Relaxed crystal structures

Cs4CoS4 (P-421c), relaxed in r2SCAN:
{"group": "P-42_1c", "cell": {"a": 9.061, "c": 8.099}, "sites": [["Co", "2a", 0, 0, 0], ["S", "8e", 0.0696, 0.1917, 0.151], ["Cs", "8e", 0.2046, 0.5804, 0.0416]]}

Cs3CoS3 (P63/m), relaxed in r2SCAN:
{"group": "P6_3/m", "cell": {"a": 9.711, "c": 7.048}, "sites": [["Co", "2c", "1/3", "2/3", 0.25], ["S", "6h", 0.1288, 0.4333, 0.25], ["Cs", "6h", 0.3807, 0.2798, 0.25]]}

Cs3CoS3 (C2/m), relaxed in r2SCAN:
{"group": "C2/m", "cell": {"a": 9.202, "b": 13.541, "c": 8.065, "beta": 104.47}, "sites": [["Cs", "4g", 0, 0.2547, 0], ["Cs", "4h", 0, 0.1722, 0.5], ["Cs", "4i", 0.6162, 0, 0.3379], ["Co", "4i", 0.1655, 0, 0.1539], ["S", "4i", 0.9097, 0, 0.146], ["S", "8j", 0.2828, 0.1337, 0.2707]]}

Cs3CoS3 (C2/m), relaxed in PBEsol:
{"group": "C2/m", "cell": {"a": 8.764, "b": 13.435, "c": 8.033, "beta": 108.13}, "sites": [["Cs", "4g", 0, 0.2714, 0], ["Cs", "4h", 0, 0.1784, 0.5], ["Cs", "4i", 0.6147, 0, 0.3481], ["Co", "4i", 0.1411, 0, 0.138], ["S", "4i", 0.8934, 0, 0.1432], ["S", "8j", 0.2741, 0.132, 0.2701]]}
